Relaxed structures from a DFT study of CH3N(CH2)CH2CH2N(CH3)CH3 adsorbed on Al/Co-terminated CoAl(110)

They can include metastable forms and reference structures, such as a clean host or a free molecule. Learned potentials proposed many of the starting structures, and made any amorphous part.

A slab (Al32C6Co32H15N2), relaxed in rev-vdW-DF2 with the first 32 atoms held:
87
Lattice="9.8332 0 0 -3.2777 9.2708 0 0 0 22.5" pbc="T T F"
Al 0 0 6
Co 2.458 0 6
Al 4.917 0 6
Co 7.375 0 6
Co -0.819 2.318 6
Al 1.639 2.318 6
Co 4.097 2.318 6
Al 6.555 2.318 6
Al -1.639 4.635 6
Co 0.819 4.635 6
Al 3.278 4.635 6
Co 5.736 4.635 6
Co -2.458 6.953 6
Al 0 6.953 6
Co 2.458 6.953 6
Al 4.917 6.953 6
Co 0.819 1.159 8.007
Al 3.278 1.159 8.007
Co 5.736 1.159 8.007
Al 8.194 1.159 8.007
Al 0 3.477 8.007
Co 2.458 3.477 8.007
Al 4.917 3.477 8.007
Co 7.375 3.477 8.007
Co -0.819 5.794 8.007
Al 1.639 5.794 8.007
Co 4.097 5.794 8.007
Al 6.555 5.794 8.007
Al -1.639 8.112 8.007
Co 0.819 8.112 8.007
Al 3.278 8.112 8.007
Co 5.736 8.112 8.007
Co 2.456 0.004 10.005
Al 9.821 0.015 10.046
Co -0.802 2.309 10.002
Al 1.636 2.312 10.044
Co 4.106 2.319 9.977
Al 6.558 2.318 10.008
Al -1.634 4.643 10.041
Co 0.82 4.645 9.992
Al 3.297 4.635 10.009
Co 5.747 4.631 9.994
Al 4.908 6.946 9.999
Co 7.373 6.937 9.981
Al -0.005 6.954 10.033
Co 2.422 6.974 10.016
Co 4.091 9.269 9.987
Al 4.914 -0.001 10.056
Co 7.374 3.442 11.947
Co 2.485 3.489 11.929
Co 4.116 5.816 11.94
Al -1.74 8.131 11.935
Co 5.692 8.06 11.935
Al 3.323 1.195 12.003
Co 5.769 1.192 11.958
Al -0.004 3.496 12.027
Al 1.719 5.748 12.041
Al 8.199 1.138 12.085
Al 6.553 5.765 12.13
Co -0.784 5.871 12.063
Al 3.275 8.12 12.088
Co 0.852 1.171 12.175
Al 4.924 3.5 12.163
Co 0.749 8.077 12.187
C 0.349 6.527 13.709
H -0.65 6.038 13.954
N 0.396 7.931 14.172
H -1.707 7.962 14.205
H 1.119 5.947 14.257
H 3.105 1.121 14.509
N 1.001 1.187 14.466
H 1.838 3.138 14.519
H 0.052 3.072 14.669
H 2.434 7.73 14.698
H 6.286 8.754 14.695
C -0.874 8.354 14.815
H 8.763 1.055 14.854
C 2.267 0.593 14.997
C 0.994 2.585 14.961
H 4.978 0.017 15.144
C -0.153 0.5 15.095
C 1.525 8.205 15.089
H -0.941 7.838 15.793
H 2.323 0.836 16.078
H 1.074 2.596 16.068
H 1.3 7.803 16.096
H -0.029 0.47 16.197

A slab (Al32C6Co32H15N2), relaxed in rev-vdW-DF2 with the first 32 atoms held:
87
Lattice="9.8332 0 0 -3.2777 9.2708 0 0 0 22.5" pbc="T T F"
Al 0 0 6
Co 2.458 0 6
Al 4.917 0 6
Co 7.375 0 6
Co -0.819 2.318 6
Al 1.639 2.318 6
Co 4.097 2.318 6
Al 6.555 2.318 6
Al -1.639 4.635 6
Co 0.819 4.635 6
Al 3.278 4.635 6
Co 5.736 4.635 6
Co -2.458 6.953 6
Al 0 6.953 6
Co 2.458 6.953 6
Al 4.917 6.953 6
Co 0.819 1.159 8.007
Al 3.278 1.159 8.007
Co 5.736 1.159 8.007
Al 8.194 1.159 8.007
Al 0 3.477 8.007
Co 2.458 3.477 8.007
Al 4.917 3.477 8.007
Co 7.375 3.477 8.007
Co -0.819 5.794 8.007
Al 1.639 5.794 8.007
Co 4.097 5.794 8.007
Al 6.555 5.794 8.007
Al -1.639 8.112 8.007
Co 0.819 8.112 8.007
Al 3.278 8.112 8.007
Co 5.736 8.112 8.007
Al 4.92 0.003 9.996
Co -0.799 2.304 9.996
Al 1.639 2.32 10.035
Co 4.097 2.324 9.98
Al 6.558 2.317 10.007
Co 0.82 4.637 9.99
Al 3.278 4.641 9.999
Co 5.743 4.642 10.015
Al 8.191 4.637 10.013
Al 4.915 6.942 10.014
Al -0.007 6.953 10.019
Co 2.454 6.954 9.987
Co 7.371 6.955 10.049
Al -3.271 9.267 10.044
Co -0.835 9.264 10.021
Co 4.097 9.267 9.987
Co 5.733 1.149 11.935
Co 2.47 3.53 11.93
Co 7.376 3.474 11.919
Co -0.864 5.803 11.936
Co 4.074 5.778 11.929
Co 0.831 8.141 11.908
Co 5.729 8.064 11.924
Al 3.288 1.189 12.034
Al 8.177 1.149 12.08
Co 0.802 1.177 12.062
Al -0.006 3.5 12.1
Al 4.916 3.466 12.093
Al 1.606 5.821 12.129
Al 3.277 8.102 12.117
Al -1.601 8.133 12.337
Al 6.515 5.749 12.421
C 1.121 0.871 14.027
H 6.159 8.053 14.328
N -1.715 8.732 14.367
H 0.166 1.066 14.544
H 1.857 1.566 14.458
H 3.568 0.03 14.675
H 7.817 3.999 14.736
H 6.122 3.466 14.785
N 6.398 5.566 14.765
H -1.493 6.284 14.796
H 4.357 5.065 14.884
H 4.681 6.8 14.998
C -2.811 7.993 15.025
C 6.829 4.214 15.168
C -0.499 8.746 15.201
C 5.047 5.812 15.303
C 7.386 6.531 15.293
H -0.127 7.725 15.364
H 6.735 8.517 15.957
H -0.709 9.232 16.173
H 6.877 4.143 16.273
H 5.05 5.736 16.408
H 7.519 6.355 16.38

A slab (Al32C6Co32H15N2), relaxed in rev-vdW-DF2 with the first 32 atoms held:
87
Lattice="9.8332 0 0 -3.2777 9.2708 0 0 0 22.5" pbc="T T F"
Al 0 0 6
Co 2.458 0 6
Al 4.917 0 6
Co 7.375 0 6
Co -0.819 2.318 6
Al 1.639 2.318 6
Co 4.097 2.318 6
Al 6.555 2.318 6
Al -1.639 4.635 6
Co 0.819 4.635 6
Al 3.278 4.635 6
Co 5.736 4.635 6
Co -2.458 6.953 6
Al 0 6.953 6
Co 2.458 6.953 6
Al 4.917 6.953 6
Co 0.819 1.159 8.007
Al 3.278 1.159 8.007
Co 5.736 1.159 8.007
Al 8.194 1.159 8.007
Al 0 3.477 8.007
Co 2.458 3.477 8.007
Al 4.917 3.477 8.007
Co 7.375 3.477 8.007
Co -0.819 5.794 8.007
Al 1.639 5.794 8.007
Co 4.097 5.794 8.007
Al 6.555 5.794 8.007
Al -1.639 8.112 8.007
Co 0.819 8.112 8.007
Al 3.278 8.112 8.007
Co 5.736 8.112 8.007
Co 2.455 0.005 10.001
Co -0.802 2.307 10.003
Al 1.635 2.31 10.044
Co 4.106 2.323 9.975
Al 6.558 2.319 10.009
Al -1.636 4.64 10.048
Co 0.82 4.639 9.98
Al 3.294 4.639 10.01
Co 5.745 4.634 9.997
Al 4.908 6.947 10.002
Co 7.375 6.933 9.979
Al -0.002 6.956 10.046
Co 2.432 6.974 10.001
Co 4.09 9.27 9.99
Al 4.915 0.001 10.057
Al 9.822 0.011 10.052
Co 2.479 3.494 11.922
Co 4.102 5.826 11.947
Al -1.74 8.122 11.948
Co 5.676 8.055 11.938
Al 3.33 1.19 12.004
Co 5.768 1.206 11.958
Co 7.365 3.439 11.951
Al -0.02 3.512 12.03
Al 1.686 5.76 12.033
Al 8.2 1.135 12.09
Al 6.569 5.765 12.141
Co -0.759 5.881 12.081
Co 0.719 8.1 12.133
Al 3.239 8.13 12.105
Co 0.858 1.185 12.178
Al 4.917 3.51 12.158
C 0.014 6.236 13.922
N 0.293 7.704 14.151
H -1.794 7.951 14.187
H 0.924 5.701 14.263
H 3.2 0.991 14.431
N 1.095 1.207 14.433
H 2.047 3.111 14.434
H -0.79 5.891 14.602
H 0.268 3.148 14.657
H 2.309 7.373 14.707
H 6.282 8.861 14.73
C -0.924 8.287 14.782
C 2.334 0.532 14.942
H 8.863 1.215 14.872
C 1.191 2.609 14.914
C -0.086 0.606 15.103
C 1.429 7.912 15.082
H 1.677 8.982 15.132
H -1.041 7.802 15.771
H 2.43 0.787 16.017
H 1.317 2.624 16.016
H 1.171 7.534 16.091
H 0.065 0.59 16.202

A slab (Al32C6Co32H15N2), relaxed in rev-vdW-DF2 with the first 32 atoms held:
87
Lattice="9.8332 0 0 -3.2777 9.2708 0 0 0 22.5" pbc="T T F"
Al 0 0 6
Co 2.458 0 6
Al 4.917 0 6
Co 7.375 0 6
Co -0.819 2.318 6
Al 1.639 2.318 6
Co 4.097 2.318 6
Al 6.555 2.318 6
Al -1.639 4.635 6
Co 0.819 4.635 6
Al 3.278 4.635 6
Co 5.736 4.635 6
Co -2.458 6.953 6
Al 0 6.953 6
Co 2.458 6.953 6
Al 4.917 6.953 6
Co 0.819 1.159 8.007
Al 3.278 1.159 8.007
Co 5.736 1.159 8.007
Al 8.194 1.159 8.007
Al 0 3.477 8.007
Co 2.458 3.477 8.007
Al 4.917 3.477 8.007
Co 7.375 3.477 8.007
Co -0.819 5.794 8.007
Al 1.639 5.794 8.007
Co 4.097 5.794 8.007
Al 6.555 5.794 8.007
Al -1.639 8.112 8.007
Co 0.819 8.112 8.007
Al 3.278 8.112 8.007
Co 5.736 8.112 8.007
Al 4.92 0.002 10.042
Co 7.384 0.008 10.009
Al 1.646 2.332 9.988
Co 4.11 2.325 9.982
Al 6.567 2.321 10.006
Co 9.013 2.304 10.006
Co 0.821 4.64 9.991
Al 3.276 4.641 10.021
Co 5.73 4.632 9.992
Al 8.189 4.62 10.005
Co -2.452 6.948 10.008
Al 4.906 6.943 9.997
Co 2.433 6.969 10.014
Co -0.823 9.259 10.018
Al 6.552 9.266 10.017
Al 0.001 6.962 10.052
Co 0.86 1.187 11.883
Co 5.82 1.198 11.933
Co 7.39 3.434 11.944
Co 2.47 3.462 11.941
Co -0.833 5.74 11.919
Co 4.097 5.8 11.945
Co 5.715 8.068 11.902
Al 3.33 1.177 12.034
Al 0.008 3.468 12.106
Al 6.546 5.748 12.111
Al 1.638 5.779 12.12
Co 0.823 8.138 12.081
Al 3.283 8.118 12.097
Al 4.925 3.484 12.152
Al -1.663 8.077 12.197
Al 8.271 1.141 12.399
C 0.147 8.665 13.954
H 1.269 0.992 14.06
N -1.308 8.303 14.23
H 3.587 0.415 14.351
H 5.988 8.242 14.362
H -0.788 6.3 14.582
H 0.794 8.011 14.561
C 1.193 0.162 14.801
N 8.59 0.902 14.751
H 3.716 8.789 14.867
H 6.515 1.235 14.963
H 0.106 2.527 14.983
C 6.276 9.077 15.035
H 8.218 2.934 15.136
H 7.412 6.734 15.133
C -1.384 7.092 15.065
C 7.271 0.5 15.277
C 8.977 2.176 15.38
H 1.682 0.512 15.733
H -0.989 7.295 16.078
H 6.129 8.734 16.08
H 7.297 0.435 16.383
H 9.05 2.068 16.481

A slab (Al32C6Co32H15N2), relaxed in rev-vdW-DF2 with the first 32 atoms held:
87
Lattice="9.8332 0 0 -3.2777 9.2708 0 0 0 22.5" pbc="T T F"
Al 0 0 6
Co 2.458 0 6
Al 4.917 0 6
Co 7.375 0 6
Co -0.819 2.318 6
Al 1.639 2.318 6
Co 4.097 2.318 6
Al 6.555 2.318 6
Al -1.639 4.635 6
Co 0.819 4.635 6
Al 3.278 4.635 6
Co 5.736 4.635 6
Co -2.458 6.953 6
Al 0 6.953 6
Co 2.458 6.953 6
Al 4.917 6.953 6
Co 0.819 1.159 8.007
Al 3.278 1.159 8.007
Co 5.736 1.159 8.007
Al 8.194 1.159 8.007
Al 0 3.477 8.007
Co 2.458 3.477 8.007
Al 4.917 3.477 8.007
Co 7.375 3.477 8.007
Co -0.819 5.794 8.007
Al 1.639 5.794 8.007
Co 4.097 5.794 8.007
Al 6.555 5.794 8.007
Al -1.639 8.112 8.007
Co 0.819 8.112 8.007
Al 3.278 8.112 8.007
Co 5.736 8.112 8.007
Al 4.916 0.005 10.009
Co 7.367 0.01 9.987
Co -0.812 2.329 10.008
Al 1.649 2.305 10.034
Co 4.097 2.327 10.006
Al 6.566 2.329 10.048
Co 0.806 4.612 10.028
Al 3.276 4.64 10.01
Co 5.734 4.635 9.993
Al 8.19 4.632 10.018
Co -2.446 6.947 9.995
Al -0.006 6.948 10.042
Co 2.458 6.959 9.987
Al 4.907 6.966 10.025
Co -0.813 9.258 9.99
Al 6.551 9.264 9.981
Co 0.794 1.065 11.906
Co 5.759 8.175 11.937
Co 5.712 1.141 11.955
Co 2.513 3.495 11.983
Co -0.892 5.723 12.033
Al 1.602 5.828 12.004
Co 4.066 5.79 11.967
Al 6.469 5.878 12.039
Co 0.848 8.142 11.953
Al 3.253 1.147 12.112
Al 8.157 1.189 12.082
Al 4.98 3.468 12.085
Co 7.452 3.625 12.059
Al -1.614 8.08 12.143
Al 3.306 8.128 12.127
Al 0.083 3.348 12.203
C -1.432 4.46 13.69
H -1.077 5.579 13.747
H 2.427 3.677 13.822
N -0.266 3.651 14.244
H 3.869 5.712 14.239
H 7.586 4.479 14.439
H 0.828 5.418 14.503
H 8.254 2.031 14.553
H 4.851 3.372 14.923
C 2.106 3.726 14.947
C 0.752 4.429 14.985
C -0.76 2.541 15.078
H 0.038 1.811 15.267
H 2.021 2.673 15.252
C 3.467 5.702 15.297
H 2.595 6.369 15.322
N 3.13 4.358 15.718
C 4.311 3.522 15.885
H 4.249 6.116 15.949
H 8.685 2.937 16.035
H 0.432 4.586 16.033
H 4.022 2.533 16.268
H 4.999 3.996 16.599
